Relaxed structures from a DFT study of Zr on C's site in SiC (P63mc)

They can include metastable forms and reference structures, such as a clean host or a free molecule. Learned potentials proposed many of the starting structures, and made any amorphous part.

A periodic cell (C47Si48Zr, charge +5, atomic moments summing to 0.6 μB), relaxed in r2SCAN:
96
Lattice="0 0 10.0772 9.2335 5.3309 0 0 10.6619 0" pbc="T T T"
Si 1.542 2.691 0.017
Si 4.597 2.654 0.007
Si 0.013 5.337 0.02
Si 3.063 5.342 0.011
Si 4.628 8.005 0.02
Si 6.158 10.642 0.011
Si 3.101 10.651 0.017
Zr 8.621 4.977 1.116
C 1.589 2.693 1.906
C 4.633 2.674 1.892
C 6.201 5.325 1.882
C 0.018 5.353 1.902
C 3.071 5.374 1.891
C 7.748 7.913 1.893
C 4.644 8.002 1.902
C 1.493 8.086 1.894
C 6.188 10.633 1.891
C 3.125 10.693 1.906
C 7.712 13.369 1.882
Si 3.112 1.798 2.548
Si 4.561 4.439 2.53
Si 1.553 4.479 2.546
Si 3.102 7.146 2.547
Si 4.655 9.767 2.546
Si 7.741 9.773 2.547
Si 6.125 12.392 2.53
Si 0.116 1.866 2.649
Si 0.012 7.116 2.561
Si 6.169 7.114 2.561
Si 1.676 9.827 2.65
Si 7.217 4.167 2.915
C 3.093 1.786 4.431
C 4.624 4.45 4.419
C 1.551 4.456 4.424
C 0.003 7.116 4.44
C 3.086 7.124 4.423
C 6.165 7.107 4.44
C 4.635 9.777 4.424
C 7.713 9.772 4.423
C 6.165 12.441 4.419
C 0.024 1.787 4.494
C 1.56 9.789 4.495
C 7.667 4.427 4.61
Si 0.023 0.013 5.064
Si 1.582 2.7 5.058
Si 4.623 2.669 5.056
Si 0.015 5.326 5.058
Si 3.076 5.348 5.05
Si 6.097 5.366 5.113
Si 1.556 7.983 5.055
Si 4.62 8.012 5.058
Si 7.692 8.017 5.054
Si 3.13 10.681 5.058
Si 6.17 10.651 5.05
Si 7.696 13.259 5.114
C 1.567 2.714 6.929
C 4.623 2.669 6.938
C 0.01 5.33 6.943
C 3.084 5.343 6.936
C 1.566 7.982 6.934
C 4.621 8.005 6.943
C 7.696 8.026 6.933
C 3.134 10.661 6.929
C 6.17 10.661 6.936
C 0.012 0.007 7.029
C 6.11 5.332 6.963
C 7.673 13.287 6.963
Si 1.721 0.993 7.484
Si 7.566 6.296 7.487
Si 0.003 8.734 7.488
Si 6.14 3.544 7.562
Si 0.015 3.568 7.573
Si 3.107 3.586 7.576
Si 1.549 6.204 7.573
Si 4.582 6.246 7.578
Si 3.098 8.89 7.573
Si 6.147 8.9 7.573
Si 7.701 11.506 7.578
Si 4.659 11.559 7.576
Si 0.079 0.045 8.902
C 1.575 0.91 9.438
C 7.69 6.209 9.414
C 9.222 14.217 9.414
C 6.14 3.545 9.45
C 0.013 3.557 9.466
C 3.08 3.564 9.469
C 1.535 6.238 9.469
C 4.598 6.236 9.469
C 3.087 8.894 9.466
C 6.17 8.871 9.468
C 4.627 11.546 9.469
C 7.7 11.525 9.469
Si 6.078 5.306 10.021
Si 7.635 13.272 10.022
Si 1.569 8.007 10.076
Si 7.719 8.017 10.075

A periodic cell (C47Si48Zr), relaxed in r2SCAN:
96
Lattice="0 0 10.0772 9.2335 5.3309 0 0 10.6619 0" pbc="T T T"
Si 0.012 5.335 0.008
Si 6.172 5.34 0.001
Si 1.547 7.993 0.026
Si 4.604 8.015 0
Si 3.088 10.67 0.007
Si 6.157 10.67 0.026
Si 7.704 13.307 0
C 1.738 2.78 1.746
Si 0.195 1.89 1.871
C 0.016 5.329 1.895
C 6.18 5.345 1.916
C 3.109 5.356 1.886
C 1.546 7.998 1.912
C 4.581 8.035 1.881
C 7.685 8.036 1.856
C 0.029 10.634 1.856
C 3.085 10.677 1.894
C 6.161 10.667 1.913
C 4.655 13.342 1.886
C 7.71 13.277 1.881
Si 4.625 4.447 2.537
Si 1.572 4.472 2.515
Si 0.021 7.095 2.538
Si 3.075 7.113 2.539
Si 6.063 7.158 2.493
Si 4.616 9.799 2.538
Si 6.158 12.434 2.539
Si 3.12 12.453 2.514
Si 7.692 15 2.492
Si 1.563 9.775 2.551
Si 7.708 9.793 2.551
Zr 8.226 6.529 3.722
C 3.043 1.769 4.394
C 1.516 4.417 4.394
C 4.604 4.436 4.421
C 0.003 7.107 4.426
C 3.08 7.079 4.427
C 6.097 7.131 4.429
C 4.617 9.778 4.426
C 6.133 12.456 4.427
C 7.685 15.043 4.429
C 1.596 9.699 4.453
C 7.659 9.861 4.453
Si 1.325 2.543 4.902
Si 4.58 2.662 5.033
Si 0.01 5.336 5.043
Si 3.056 5.301 5.033
Si 3.087 10.668 5.042
Si 6.126 5.314 5.086
Si 1.557 7.95 5.061
Si 4.597 8.006 5.062
Si 6.125 10.701 5.062
Si 7.693 13.306 5.062
Si 7.593 8.19 5.293
Si 0.115 10.48 5.288
C 1.493 2.639 6.882
C 4.614 2.664 6.914
C 0.005 5.333 6.93
C 3.076 5.328 6.914
C 6.161 5.334 6.945
C 1.54 7.977 6.947
C 4.6 8.002 6.95
C 3.082 10.665 6.93
C 6.139 10.672 6.948
C 7.692 13.31 6.951
C 7.644 8.049 7.098
C 0.02 10.593 7.094
Si 3.066 3.546 7.497
Si 0.012 3.567 7.574
Si 1.545 6.208 7.568
Si 4.612 6.221 7.565
Si 7.699 6.221 7.571
Si 0.005 8.823 7.625
Si 3.063 8.889 7.571
Si 6.104 8.92 7.627
Si 7.692 11.535 7.572
Si 1.556 11.553 7.572
Si 4.61 11.561 7.569
Si 6.155 14.209 7.565
C 0.03 3.579 9.447
C 3.131 3.584 9.38
C 1.576 11.563 9.446
C 1.554 6.221 9.466
C 4.631 6.235 9.463
C 7.697 6.22 9.46
C 0.008 8.853 9.492
C 3.068 8.895 9.463
C 6.132 8.907 9.492
C 7.7 11.536 9.463
C 4.626 11.562 9.466
C 6.177 14.22 9.463
Si 1.614 2.709 9.981
Si 4.632 2.679 10.069
Si 3.097 5.337 10.069
Si 7.71 8.011 10.051
Si 0.02 10.668 10.051

A periodic cell (C47Si48Zr, atomic moments summing to 0.9 μB), relaxed in r2SCAN:
96
Lattice="0 0 10.0772 9.2335 5.3309 0 0 10.6619 0" pbc="T T T"
Si 0.012 5.336 0.008
Si 6.175 5.342 0.006
Si 1.549 7.991 0.024
Si 4.603 8.013 -0.001
Si 3.088 10.669 0.008
Si 6.155 10.673 0.024
C 1.746 2.784 1.758
Si 0.205 1.896 1.884
C 0.013 5.328 1.896
C 3.112 5.353 1.886
C 6.193 5.353 1.926
C 1.55 7.986 1.907
C 4.567 8.034 1.878
C 7.662 8.058 1.888
C 0.038 10.603 1.889
C 3.082 10.674 1.895
C 6.152 10.677 1.907
C 4.653 13.345 1.886
C 7.703 13.266 1.878
Si 4.628 4.449 2.536
Si 1.572 4.47 2.515
Si 0.02 7.093 2.534
Si 3.073 7.106 2.534
Si 6.059 7.184 2.482
Si 4.614 9.799 2.534
Si 6.152 12.436 2.534
Si 3.118 12.454 2.515
Si 7.713 14.984 2.482
Si 1.567 9.753 2.553
Si 7.69 9.809 2.552
Zr 8.181 6.503 3.725
C 3.037 1.767 4.395
C 1.51 4.412 4.396
C 4.607 4.437 4.421
C 0.008 7.106 4.425
C 3.086 7.072 4.425
C 6.102 7.143 4.439
C 1.621 9.677 4.445
C 4.619 9.782 4.425
C 7.653 9.893 4.445
C 6.13 12.464 4.425
C 7.7 15.042 4.438
Si 1.327 2.543 4.916
Si 4.577 2.664 5.034
Si 0.011 5.341 5.042
Si 3.057 5.297 5.035
Si 3.092 10.666 5.042
Si 6.125 5.313 5.088
Si 1.565 7.938 5.062
Si 4.593 8.01 5.065
Si 6.119 10.713 5.062
Si 7.694 13.3 5.065
Si 7.591 8.23 5.247
Si 0.151 10.455 5.247
C 1.494 2.639 6.885
C 4.611 2.663 6.915
C 0.002 5.333 6.929
C 3.074 5.327 6.916
C 6.157 5.332 6.948
C 1.54 7.976 6.948
C 3.081 10.662 6.929
C 6.138 10.672 6.948
C 4.602 8.002 6.952
C 7.692 13.311 6.952
C 7.651 8.044 7.062
C 0.02 10.6 7.062
Si 3.064 3.546 7.503
Si 0.009 3.567 7.573
Si 1.544 6.206 7.571
Si 4.61 6.219 7.567
Si 7.699 6.222 7.569
Si 0.005 8.831 7.623
Si 3.065 8.889 7.572
Si 6.112 8.915 7.623
Si 7.692 11.537 7.572
Si 1.555 11.551 7.573
Si 4.608 11.56 7.571
Si 6.152 14.209 7.567
C 0.027 3.582 9.447
C 3.124 3.58 9.385
C 1.576 11.559 9.447
C 1.554 6.22 9.465
C 4.632 6.233 9.465
C 7.702 6.223 9.462
C 0.01 8.863 9.494
C 3.071 8.895 9.461
C 6.141 8.904 9.494
C 7.7 11.539 9.461
C 4.625 11.562 9.465
C 6.175 14.222 9.465
Si 1.601 2.701 9.991
Si 0.022 0.016 10.07
Si 4.629 2.679 10.071
Si 3.096 5.334 10.071
Si 7.719 8.008 10.069
Si 7.702 13.308 10.076

A periodic cell (C47Si48Zr, charge +2), relaxed in r2SCAN:
96
Lattice="0 0 10.0772 9.2335 5.3309 0 0 10.6619 0" pbc="T T T"
Si 0.013 5.338 0.002
Si 1.552 7.991 0.017
Si 3.09 10.67 0.001
Si 6.157 10.676 0.017
C 1.758 2.792 1.733
C 0.035 0.022 1.889
C 0.022 5.335 1.888
C 3.117 5.362 1.882
C 6.189 5.35 1.925
C 1.548 8.003 1.902
C 4.578 8.042 1.878
C 7.731 8.016 1.889
C 3.093 10.679 1.888
C 6.167 10.667 1.902
C 4.663 13.346 1.882
C 7.714 13.272 1.878
Si 0.289 1.944 2.154
Si 6.064 7.174 2.44
Si 7.705 14.993 2.441
Si 4.624 4.447 2.532
Si 1.58 4.495 2.505
Si 0.029 7.098 2.533
Si 3.074 7.116 2.535
Si 1.58 9.771 2.541
Si 4.622 9.804 2.533
Si 7.713 9.81 2.54
Si 3.144 12.448 2.505
Si 6.161 12.432 2.534
Zr 8.073 6.439 3.747
C 3.025 1.762 4.387
C 1.501 4.404 4.387
C 4.588 4.426 4.416
C 0.006 7.11 4.422
C 3.082 7.068 4.423
C 1.628 9.679 4.43
C 4.621 9.778 4.422
C 7.658 9.898 4.429
C 6.125 12.463 4.422
C 6.111 7.141 4.456
C 7.7 15.05 4.456
Si 1.359 2.562 4.93
Si 4.571 2.656 5.038
Si 0.01 5.346 5.046
Si 3.046 5.296 5.038
Si 3.096 10.663 5.046
Si 6.07 5.281 5.115
Si 1.564 7.935 5.062
Si 4.576 8.015 5.075
Si 6.116 10.714 5.062
Si 7.69 13.283 5.075
Si 7.573 8.266 5.245
Si 0.173 10.424 5.244
C 1.487 2.635 6.875
C 3.067 5.327 6.914
C 1.534 7.981 6.945
C 3.076 10.661 6.931
C 6.14 10.665 6.945
C 9.232 10.66 6.931
C 4.608 13.32 6.914
C 6.145 5.324 6.962
C 4.599 7.997 6.953
C 7.654 8.028 7.048
C 0.007 10.611 7.047
C 7.686 13.311 6.953
Si 3.066 3.546 7.495
Si 0.007 3.564 7.572
Si 1.539 6.208 7.569
Si 4.597 6.218 7.574
Si 7.688 6.215 7.58
Si 3.061 8.887 7.571
Si 6.109 8.909 7.617
Si 7.689 11.534 7.571
Si 1.551 11.55 7.572
Si 4.607 11.555 7.569
Si 6.146 14.199 7.574
Si 9.232 14.163 7.616
C 3.128 3.583 9.378
C 1.56 0.903 9.455
C 0.024 3.564 9.455
C 1.552 6.221 9.461
C 4.631 6.235 9.467
C 7.706 6.226 9.47
C 0.01 8.867 9.493
C 3.071 8.897 9.458
C 6.145 8.902 9.493
C 7.702 11.538 9.458
C 4.625 11.56 9.461
C 6.176 14.22 9.467
Si 1.616 2.71 9.964
Si 4.632 2.675 10.064
Si 3.094 5.339 10.064
Si 6.168 5.338 10.074
Si 4.601 8.015 10.068
Si 7.702 8.012 10.052
Si 0.018 10.661 10.053
Si 7.703 13.305 10.068

A periodic cell (C47Si48Zr, charge +4), relaxed in r2SCAN:
96
Lattice="0 0 10.0772 9.2335 5.3309 0 0 10.6619 0" pbc="T T T"
Si 1.485 2.633 0.008
Si 3.062 5.357 0.018
Si 4.631 13.3 0.018
C 7.594 7.995 1.805
C 9.182 15.904 1.805
C 3.077 5.348 1.897
C 6.127 5.313 1.883
C 1.512 7.998 1.883
C 4.585 7.991 1.87
C 6.144 10.637 1.883
C 9.221 10.648 1.888
C 3.061 10.657 1.886
C 4.63 13.318 1.896
C 7.675 13.3 1.871
C 1.493 2.639 1.952
Si 9.056 7.004 2.216
Si 4.6 4.432 2.496
Si 1.546 4.496 2.479
Si 3.052 7.143 2.493
Si 6.097 7.089 2.49
Si 7.682 9.737 2.484
Si 1.503 9.78 2.483
Si 4.603 9.759 2.503
Si 3.127 12.417 2.477
Si 6.172 12.399 2.493
Si 9.215 12.433 2.504
Si 7.649 15.061 2.491
Zr 0.933 2.312 4.263
C 4.572 4.417 4.417
C 7.622 4.4 4.394
C 1.607 4.498 4.429
C 0.005 7.095 4.402
C 6.085 7.064 4.393
C 3.057 7.216 4.388
C 7.765 9.651 4.392
C 4.609 9.782 4.401
C 1.471 9.897 4.391
C 6.238 12.367 4.387
C 3.164 12.469 4.427
Si 3.116 5.508 5.001
Si 1.491 8.039 5.045
Si 4.596 8.029 5.043
Si 6.169 10.599 5.045
Si 4.792 13.273 4.999
Si 7.714 13.291 5.043
Si 0 5.331 5.067
Si 6.121 5.31 5.051
Si 9.072 5.271 5.12
Si 7.562 7.885 5.119
Si 3.08 10.66 5.065
Si 2.63 3.29 5.57
C 4.567 2.661 6.907
C 3.05 5.291 6.909
C 6.134 5.318 6.921
C 1.514 7.992 6.913
C 4.585 7.981 6.915
C 3.056 10.646 6.926
C 6.14 10.642 6.913
C 9.21 10.649 6.928
C 7.664 13.306 6.916
C 1.556 2.674 6.957
C 9.196 5.313 6.967
C 7.662 7.97 6.966
Si 6.152 3.557 7.559
Si 1.498 6.217 7.561
Si 4.618 6.214 7.56
Si 7.658 6.197 7.59
Si 3.051 8.868 7.563
Si 6.111 8.876 7.565
Si 9.209 8.885 7.556
Si 1.528 11.526 7.555
Si 4.594 11.515 7.56
Si 7.667 11.533 7.563
Si 9.204 14.179 7.567
Si 3.1 3.568 7.765
C 1.525 6.206 9.449
C 4.593 6.208 9.443
C 3.05 8.877 9.447
C 6.11 8.882 9.429
C 4.6 11.544 9.448
C 7.674 11.528 9.448
C 6.135 14.2 9.442
C 9.208 14.175 9.431
C 1.513 0.874 9.45
C 7.661 6.199 9.453
C 9.209 8.868 9.451
C 3.064 3.545 9.569
Si 7.633 7.989 10.011
Si 9.197 15.941 10.012
Si 6.127 5.314 10.069
Si 1.515 7.99 10.067
Si 4.586 7.993 10.061
Si 3.059 10.648 10.063
Si 6.138 10.643 10.067
Si 9.213 10.651 10.064
Si 7.676 13.301 10.062

A periodic cell (C47Si48Zr, charge +4, atomic moments summing to 1.2 μB), relaxed in r2SCAN:
96
Lattice="0 0 10.0772 9.2335 5.3309 0 0 10.6619 0" pbc="T T T"
Si 0.021 5.346 0.004
Si 1.562 7.99 0.013
Si 3.104 10.669 0.004
Si 6.164 10.681 0.013
C 1.717 2.766 1.78
C 0.028 0.016 1.871
Si 0.211 1.896 1.9
C 0.025 5.333 1.892
C 6.19 5.348 1.923
C 3.113 5.356 1.889
C 1.548 8.006 1.899
C 4.578 8.043 1.874
C 7.725 8.009 1.871
C 3.094 10.679 1.892
C 6.171 10.662 1.899
C 4.657 13.342 1.889
C 7.717 13.268 1.874
Si 6.048 7.164 2.413
Si 7.69 14.98 2.413
Si 4.619 4.442 2.534
Si 1.573 4.489 2.512
Si 0.033 7.098 2.53
Si 3.073 7.114 2.528
Si 1.59 9.768 2.529
Si 4.626 9.804 2.53
Si 7.717 9.817 2.529
Si 3.137 12.442 2.512
Si 6.16 12.428 2.528
Zr 8.121 6.464 3.717
C 3.055 1.767 4.397
C 1.521 4.425 4.397
C 4.609 4.436 4.417
C 0.016 7.114 4.419
C 3.093 7.084 4.415
C 6.153 7.146 4.449
C 1.622 9.715 4.424
C 4.631 9.782 4.419
C 7.687 9.871 4.425
C 6.144 12.459 4.415
C 7.727 15.079 4.449
Si 1.501 2.642 5.035
Si 4.599 2.666 5.051
Si 3.072 5.313 5.051
Si 6.081 5.285 5.125
Si 0.024 5.355 5.058
Si 1.57 7.939 5.064
Si 4.576 8.024 5.071
Si 3.112 10.668 5.058
Si 6.123 10.713 5.064
Si 7.7 13.275 5.071
Si 7.532 8.285 5.273
Si 0.17 10.371 5.273
C 1.524 2.655 6.926
C 0.011 5.335 6.936
C 3.083 5.335 6.922
C 1.547 7.987 6.941
C 4.615 8 6.945
C 3.089 10.666 6.936
C 6.154 10.67 6.941
C 4.625 13.326 6.922
C 7.699 13.32 6.945
C 6.159 5.33 6.962
C 7.682 8.026 7.041
C 0.021 10.632 7.041
Si 3.102 3.565 7.526
Si 0.025 3.579 7.581
Si 1.553 6.213 7.575
Si 4.609 6.226 7.576
Si 7.692 6.215 7.579
Si 0.012 8.827 7.61
Si 3.073 8.892 7.571
Si 6.114 8.92 7.61
Si 7.701 11.539 7.571
Si 1.576 11.556 7.581
Si 4.621 11.562 7.575
Si 6.16 14.202 7.576
C 3.141 3.588 9.406
C 1.567 0.907 9.463
C 0.032 3.566 9.463
C 1.559 6.224 9.464
C 4.636 6.238 9.468
C 7.709 6.225 9.46
C 0.016 8.861 9.481
C 3.078 8.9 9.457
C 6.145 8.907 9.481
C 7.71 11.539 9.457
C 4.633 11.562 9.464
C 6.183 14.22 9.468
Si 1.633 2.717 9.966
Si 7.692 8.019 10.004
Si 0.02 10.645 10.004
Si 3.1 5.347 10.074
Si 6.168 5.336 10.062
Si 4.603 8.016 10.061
Si 4.643 13.335 10.074
Si 7.706 13.302 10.061

A periodic cell (C47Si48Zr, charge -2), relaxed in r2SCAN:
96
Lattice="0 0 10.0772 9.2335 5.3309 0 0 10.6619 0" pbc="T T T"
Si 0.029 0.065 0.005
Si 0.017 5.34 0.004
Si 6.185 5.347 0.001
Si 1.552 7.998 0.023
Si 7.766 7.988 0.005
Si 3.095 10.671 0.003
Si 6.164 10.671 0.023
Si 0.149 1.862 1.711
C 1.728 2.773 1.779
C 4.651 2.687 1.881
C 0.013 5.328 1.893
C 3.115 5.347 1.881
C 6.205 5.358 1.918
C 1.561 7.975 1.905
C 4.566 8.029 1.868
C 7.622 8.096 1.892
C 0.051 10.548 1.892
C 3.083 10.673 1.892
C 6.149 10.691 1.904
C 7.699 13.265 1.869
Si 3.106 1.798 2.514
Si 1.572 4.455 2.515
Si 4.64 4.455 2.531
Si 0.021 7.097 2.527
Si 3.081 7.101 2.525
Si 6.067 7.202 2.498
Si 4.619 9.796 2.526
Si 6.152 12.443 2.525
Si 7.734 14.981 2.498
Si 1.563 9.741 2.559
Si 7.679 9.81 2.559
Zr 8.274 6.556 3.68
C 3.058 1.775 4.395
C 1.529 4.425 4.396
C 4.632 4.45 4.415
C 0.018 7.107 4.418
C 3.099 7.081 4.419
C 6.109 7.157 4.416
C 4.626 9.79 4.418
C 6.144 12.469 4.419
C 7.716 15.039 4.415
C 1.621 9.685 4.452
C 7.66 9.887 4.452
Si 1.317 2.537 4.897
Si 4.593 2.675 5.024
Si 0.02 5.341 5.031
Si 3.075 5.305 5.024
Si 4.618 8.012 5.05
Si 3.098 10.673 5.031
Si 6.185 5.347 5.058
Si 1.573 7.947 5.055
Si 6.132 10.714 5.055
Si 7.71 13.319 5.05
Si 0.127 10.498 5.249
Si 7.617 8.187 5.25
C 1.503 2.644 6.881
C 4.62 2.672 6.91
C 0.012 5.341 6.917
C 3.086 5.329 6.91
C 6.171 5.339 6.925
C 1.551 7.975 6.943
C 4.612 8.008 6.944
C 3.093 10.666 6.917
C 6.144 10.681 6.944
C 7.704 13.316 6.944
C 7.653 8.063 7.072
C 0.037 10.591 7.072
Si 3.068 3.547 7.504
Si 7.713 6.229 7.542
Si 0.016 3.576 7.564
Si 6.164 3.56 7.554
Si 1.554 6.209 7.564
Si 4.628 6.222 7.554
Si 0.019 8.835 7.627
Si 3.074 8.894 7.564
Si 6.122 8.924 7.628
Si 7.702 11.541 7.565
Si 1.567 11.551 7.564
Si 4.616 11.566 7.564
C 0.038 3.608 9.423
C 3.121 3.578 9.388
C 7.69 6.216 9.43
C 1.605 11.554 9.424
C 1.562 6.225 9.461
C 4.637 6.234 9.456
C 0.016 8.87 9.494
C 3.079 8.897 9.455
C 6.151 8.905 9.494
C 7.706 11.543 9.455
C 4.634 11.566 9.46
C 6.18 14.225 9.456
Si 1.578 2.688 10.005
Si 4.631 2.683 10.068
Si 3.101 5.333 10.068
Si 4.614 8.015 10.073
Si 7.71 13.315 10.073

A periodic cell (C47Si48Zr, charge -2, atomic moments summing to 0.9 μB), relaxed in r2SCAN:
96
Lattice="0 0 10.0772 9.2335 5.3309 0 0 10.6619 0" pbc="T T T"
Si 0.02 0.059 -0.001
Si 0.012 5.338 0
Si 1.55 7.997 0.02
Si 4.618 8.01 0.006
Si 7.756 7.983 -0.001
Si 3.091 10.667 0
Si 6.162 10.671 0.02
Si 7.708 13.321 0.005
Si 0.159 1.868 1.727
C 1.735 2.777 1.77
C 0.011 5.332 1.89
C 6.148 5.325 1.868
C 3.1 5.353 1.877
C 1.561 7.984 1.902
C 4.6 8.017 1.887
C 7.649 8.058 1.884
C 0.032 10.59 1.885
C 3.086 10.669 1.889
C 6.157 10.686 1.902
C 4.648 13.333 1.877
C 7.706 13.301 1.887
Si 4.619 4.442 2.506
Si 1.569 4.459 2.514
Si 0.02 7.106 2.526
Si 3.091 7.106 2.528
Si 6.116 7.128 2.49
Si 1.561 9.754 2.544
Si 4.627 9.79 2.526
Si 7.689 9.8 2.544
Si 6.161 12.449 2.528
Si 3.108 12.454 2.514
Si 7.694 15.06 2.49
Zr 8.376 6.616 3.796
C 3.065 1.773 4.395
C 1.531 4.433 4.395
C 4.624 4.446 4.4
C 0.021 7.116 4.415
C 3.113 7.078 4.421
C 6.137 7.135 4.424
C 1.651 9.663 4.434
C 4.636 9.788 4.416
C 7.656 9.924 4.434
C 6.148 12.483 4.421
C 7.712 15.075 4.424
Si 1.328 2.544 4.918
Si 4.593 2.674 5.021
Si 0.022 5.349 5.027
Si 3.075 5.305 5.022
Si 3.106 10.671 5.027
Si 6.157 5.331 5.055
Si 1.584 7.939 5.054
Si 4.635 8.011 5.052
Si 6.13 10.728 5.054
Si 7.717 13.334 5.052
Si 7.547 8.271 5.275
Si 0.166 10.399 5.272
C 1.51 2.648 6.891
C 4.617 2.669 6.906
C 0.008 5.34 6.915
C 3.083 5.328 6.907
C 6.164 5.335 6.923
C 1.551 7.975 6.943
C 4.611 8.005 6.942
C 3.09 10.662 6.915
C 6.144 10.681 6.944
C 7.7 13.317 6.942
C 7.648 8.056 7.085
C 0.029 10.591 7.083
Si 3.069 3.548 7.505
Si 0.016 3.57 7.562
Si 1.551 6.207 7.562
Si 4.618 6.224 7.552
Si 7.708 6.225 7.555
Si 0.013 8.832 7.628
Si 3.076 8.888 7.565
Si 6.117 8.921 7.629
Si 7.698 11.545 7.565
Si 1.562 11.555 7.562
Si 4.613 11.565 7.562
Si 6.162 14.212 7.551
C 0.032 3.603 9.424
C 3.12 3.577 9.386
C 4.625 6.236 9.445
C 7.676 6.207 9.432
C 1.599 11.551 9.424
C 6.175 14.212 9.445
C 1.555 6.223 9.457
C 0.015 8.866 9.496
C 3.081 8.892 9.459
C 6.147 8.905 9.497
C 7.703 11.548 9.459
C 4.629 11.561 9.457
Si 1.577 2.687 10.002
Si 4.628 2.677 10.064
Si 3.095 5.333 10.064
Si 6.157 5.331 10.059

A periodic cell (C47Si48Zr, charge -1, atomic moments summing to 0.5 μB), relaxed in r2SCAN:
96
Lattice="0 0 10.0772 9.2335 5.3309 0 0 10.6619 0" pbc="T T T"
Si 0.006 5.335 0.005
Si 6.167 5.337 0.002
Si 1.541 7.993 0.024
Si 4.605 8.01 0.001
Si 3.084 10.665 0.004
Si 6.154 10.666 0.025
Si 7.701 13.311 0.001
Si 0.154 1.865 1.725
C 1.722 2.771 1.773
C 0.005 5.323 1.895
C 3.101 5.348 1.885
C 6.18 5.344 1.918
C 1.546 7.982 1.909
C 4.569 8.027 1.88
C 7.641 8.058 1.884
C 0.029 10.584 1.882
C 3.075 10.67 1.893
C 6.147 10.675 1.909
C 4.644 13.338 1.885
C 7.698 13.27 1.88
Si 3.101 1.791 2.517
Si 4.62 4.444 2.533
Si 1.563 4.456 2.517
Si 0.014 7.091 2.532
Si 3.071 7.102 2.534
Si 6.059 7.168 2.498
Si 4.609 9.794 2.532
Si 6.147 12.435 2.534
Si 7.701 14.992 2.497
Si 1.555 9.752 2.555
Si 7.683 9.797 2.556
Zr 8.275 6.551 3.713
C 3.046 1.765 4.397
C 1.514 4.422 4.397
C 4.605 4.436 4.418
C 0.004 7.107 4.421
C 3.086 7.076 4.426
C 6.105 7.133 4.428
C 4.618 9.778 4.422
C 6.132 12.462 4.426
C 7.691 15.047 4.427
C 1.611 9.682 4.45
C 7.651 9.881 4.452
Si 1.317 2.539 4.905
Si 4.577 2.662 5.032
Si 0.008 5.34 5.038
Si 3.056 5.3 5.032
Si 3.09 10.664 5.037
Si 6.137 5.32 5.071
Si 1.56 7.943 5.06
Si 4.605 8.004 5.058
Si 6.121 10.707 5.061
Si 7.695 13.312 5.058
Si 7.59 8.205 5.272
Si 0.127 10.468 5.266
C 1.493 2.639 6.886
C 4.608 2.663 6.915
C 0 5.336 6.923
C 3.072 5.324 6.915
C 6.156 5.331 6.935
C 1.538 7.973 6.947
C 4.6 8 6.949
C 3.082 10.659 6.923
C 6.135 10.672 6.948
C 7.689 13.311 6.949
C 7.642 8.049 7.084
C 0.019 10.591 7.078
Si 3.059 3.542 7.508
Si 0.007 3.57 7.569
Si 1.541 6.205 7.569
Si 4.61 6.217 7.564
Si 7.696 6.22 7.565
Si 0.003 8.829 7.629
Si 3.063 8.886 7.57
Si 6.108 8.916 7.631
Si 1.555 11.548 7.567
Si 7.689 11.536 7.57
Si 4.605 11.558 7.569
Si 6.15 14.21 7.564
C 0.025 3.596 9.43
C 3.113 3.574 9.39
C 7.679 6.211 9.446
C 1.588 11.551 9.43
C 1.549 6.22 9.465
C 4.624 6.23 9.462
C 0.005 8.862 9.495
C 3.069 8.89 9.461
C 6.139 8.9 9.496
C 7.695 11.54 9.461
C 4.623 11.558 9.465
C 6.168 14.216 9.462
Si 1.579 2.689 10
Si 0.017 0.042 10.071
Si 4.621 2.675 10.071
Si 3.088 5.329 10.071
Si 7.74 7.99 10.073

A periodic cell (C47Si48Zr, charge +1, atomic moments summing to 0.5 μB), relaxed in r2SCAN:
96
Lattice="0 0 10.0772 9.2335 5.3309 0 0 10.6619 0" pbc="T T T"
Si 0.013 5.336 0.005
Si 6.175 5.342 0.002
Si 1.55 7.99 0.021
Si 3.088 10.671 0.005
Si 6.156 10.674 0.021
C 1.748 2.786 1.729
C 0.021 5.335 1.891
C 3.117 5.358 1.883
C 6.194 5.353 1.925
C 1.55 7.998 1.906
C 4.578 8.038 1.875
C 7.717 8.036 1.875
C 0.045 10.662 1.875
C 3.092 10.678 1.891
C 6.163 10.671 1.906
C 4.66 13.348 1.883
C 7.711 13.273 1.875
Si 0.264 1.93 2.105
Si 1.577 4.487 2.506
Si 4.631 4.451 2.536
Si 0.025 7.097 2.535
Si 3.075 7.114 2.536
Si 6.065 7.179 2.469
Si 1.575 9.77 2.545
Si 4.619 9.802 2.535
Si 7.709 9.807 2.545
Si 3.136 12.45 2.506
Si 6.159 12.435 2.536
Si 7.71 14.991 2.469
Zr 8.119 6.467 3.749
C 3.029 1.766 4.387
C 1.505 4.405 4.388
C 4.6 4.433 4.42
C 0.005 7.104 4.424
C 3.078 7.072 4.423
C 6.09 7.144 4.442
C 1.612 9.685 4.441
C 4.616 9.78 4.425
C 7.655 9.88 4.44
C 6.125 12.457 4.423
C 7.693 15.031 4.441
Si 1.34 2.551 4.917
Si 4.574 2.661 5.034
Si 0.008 5.339 5.043
Si 3.053 5.296 5.034
Si 3.089 10.664 5.043
Si 6.106 5.302 5.104
Si 1.559 7.94 5.061
Si 4.579 8.011 5.069
Si 6.118 10.707 5.061
Si 7.689 13.288 5.069
Si 7.587 8.225 5.256
Si 0.144 10.455 5.255
C 1.487 2.635 6.876
C 4.61 2.661 6.912
C 0.001 5.329 6.931
C 3.07 5.327 6.913
C 1.536 7.977 6.945
C 3.077 10.663 6.931
C 6.138 10.669 6.945
C 6.154 5.33 6.956
C 4.597 8.001 6.952
C 7.689 13.308 6.952
C 7.649 8.041 7.066
C 0.016 10.599 7.065
Si 3.065 3.546 7.492
Si 0.006 3.564 7.572
Si 1.542 6.207 7.567
Si 4.605 6.22 7.568
Si 7.696 6.22 7.569
Si 0.002 8.827 7.619
Si 3.06 8.889 7.57
Si 6.106 8.915 7.619
Si 1.551 11.549 7.572
Si 7.69 11.533 7.57
Si 4.608 11.558 7.567
Si 6.151 14.205 7.567
C 3.129 3.583 9.376
C 1.563 0.904 9.453
C 0.026 3.567 9.453
C 1.553 6.22 9.462
C 4.633 6.235 9.464
C 7.71 6.228 9.467
C 0.008 8.859 9.492
C 3.068 8.897 9.459
C 6.137 8.905 9.492
C 7.701 11.535 9.459
C 4.625 11.562 9.462
C 6.177 14.222 9.464
Si 1.617 2.71 9.965
Si 4.633 2.679 10.065
Si 3.097 5.338 10.065
Si 4.6 8.015 10.072
Si 7.699 8.017 10.053
Si 0.02 10.656 10.053
Si 7.702 13.304 10.071
